Relaxed crystal structures

TlSbP2Se6 (P21), relaxed in r2SCAN+rVV10:
{"group": "P2_1", "cell": {"a": 6.867, "b": 7.915, "c": 9.947, "beta": 90.58}, "sites": [["Tl", "2a", 0.1874, 0, 0.0029], ["Sb", "2a", 0.3175, 0.7172, 0.4845], ["P", "2a", 0.1943, 0.2943, 0.3213], ["P", "2a", 0.3017, 0.5066, 0.1903], ["Se", "2a", 0.0768, 0.7009, 0.7635], ["Se", "2a", 0.086, 0.704, 0.2255], ["Se", "2a", 0.1533, 0.4146, 0.5238], ["Se", "2a", 0.3393, 0.4115, 0.9924], ["Se", "2a", 0.4215, 0.0966, 0.3208], ["Se", "2a", 0.4316, 0.0874, 0.6966]]}

CsSbSe2 (C2/c), relaxed in r2SCAN+rVV10:
{"group": "C2/c", "cell": {"a": 9.443, "b": 10.706, "c": 7.166, "beta": 118.81}, "sites": [["Cs", "4e", 0, 0.659, 0.25], ["Sb", "4e", 0, 0.0793, 0.25], ["Se", "8f", 0.1995, 0.935, 0.207]]}

CsHgSbSe3 (Cc), relaxed in r2SCAN+rVV10:
{"group": "Cc", "cell": {"a": 4.481, "b": 15.278, "c": 11.404, "beta": 88.73}, "sites": [["Cs", "4a", 0, 0.74, 0.25], ["Hg", "4a", 0.0502, 0.4472, 0.2512], ["Sb", "4a", 0.0815, 0.0034, 0.0034], ["Se", "4a", 0.9556, 0.3735, 0.0442], ["Se", "4a", 0.9694, 0.629, 0.9538], ["Se", "4a", 0.0172, 0.0552, 0.2226]]}

CsCdSbSe3 (Cc), relaxed in r2SCAN+rVV10:
{"group": "Cc", "cell": {"a": 4.43, "b": 15.474, "c": 11.342, "beta": 89.21}, "sites": [["Cs", "4a", 0, 0.7423, 0.25], ["Cd", "4a", 0.0367, 0.4574, 0.2534], ["Sb", "4a", 0.0848, 0.0044, 0.0066], ["Se", "4a", 0.9706, 0.3767, 0.0496], ["Se", "4a", 0.9805, 0.6273, 0.9522], ["Se", "4a", 0.0242, 0.0574, 0.2281]]}

KHgSbSe3 (P213), relaxed in r2SCAN+rVV10:
{"group": "P2_13", "cell": {"a": 9.466}, "sites": [["K", "4a", 0.5355, 0.5355, 0.5355], ["Hg", "4a", 0.9809, 0.9809, 0.9809], ["Sb", "4a", 0.2901, 0.2901, 0.2901], ["Se", "12b", 0.0206, 0.2838, 0.3304]]}

KHgSbSe3 (P213), relaxed in r2SCAN:
{"group": "P2_13", "cell": {"a": 9.682}, "sites": [["K", "4a", 0.5501, 0.5501, 0.5501], ["Hg", "4a", 0.9696, 0.9696, 0.9696], ["Sb", "4a", 0.2946, 0.2946, 0.2946], ["Se", "12b", 0.0328, 0.279, 0.3428]]}

KCd2SbSe4 (C2), relaxed in r2SCAN+rVV10:
{"group": "C2", "cell": {"a": 8.657, "b": 9.381, "c": 6.782, "beta": 126.14}, "sites": [["K", "2a", 0, 0, 0], ["Cd", "2a", 0, 0.5626, 0], ["Cd", "2b", 0, 0.7957, 0.5], ["Sb", "2b", 0, 0.2766, 0.5], ["Se", "4c", 0.2038, 0.457, 0.4494], ["Se", "4c", 0.2326, 0.7349, 0.9823]]}

NaHgSbSe3 (P213), relaxed in r2SCAN+rVV10:
{"group": "P2_13", "cell": {"a": 9.018}, "sites": [["Na", "4a", 0.5675, 0.5675, 0.5675], ["Hg", "4a", 0.9724, 0.9724, 0.9724], ["Sb", "4a", 0.2828, 0.2828, 0.2828], ["Se", "12b", 0.0043, 0.2522, 0.3443]]}

Cd3Sb2Se6 (I-43m), relaxed in r2SCAN+rVV10:
{"group": "I-43m", "cell": {"a": 11.188}, "sites": [["Cd", "12d", 0.25, 0.5, 0], ["Sb", "8c", 0.2631, 0.2631, 0.2631], ["Se", "24g", 0.1091, 0.1091, 0.3426]]}

Hg3Sb2Se6 (I-43m), relaxed in r2SCAN+rVV10:
{"group": "I-43m", "cell": {"a": 11.191}, "sites": [["Hg", "12d", 0.25, 0.5, 0], ["Sb", "8c", 0.2625, 0.2625, 0.2625], ["Se", "24g", 0.1082, 0.1082, 0.3401]]}

Hg3Cd3Sb4Se12 (R3), relaxed in r2SCAN:
{"group": "R3", "cell": {"a": 16.013, "c": 9.81}, "sites": [["Hg", "9b", 0.0003, 0.7505, 0.5], ["Cd", "9b", 0.75, 0.7498, 0.499], ["Sb", "3a", 0, 0, 0.5237], ["Sb", "9b", 0.1752, 0.3498, 0.8246], ["Se", "9b", 0.0765, 0.1552, 0.3757], ["Se", "9b", 0.1511, 0.3029, 0.0808], ["Se", "9b", 0.996, 0.7716, 0.7719], ["Se", "9b", 0.7739, 0.7702, 0.7688]]}
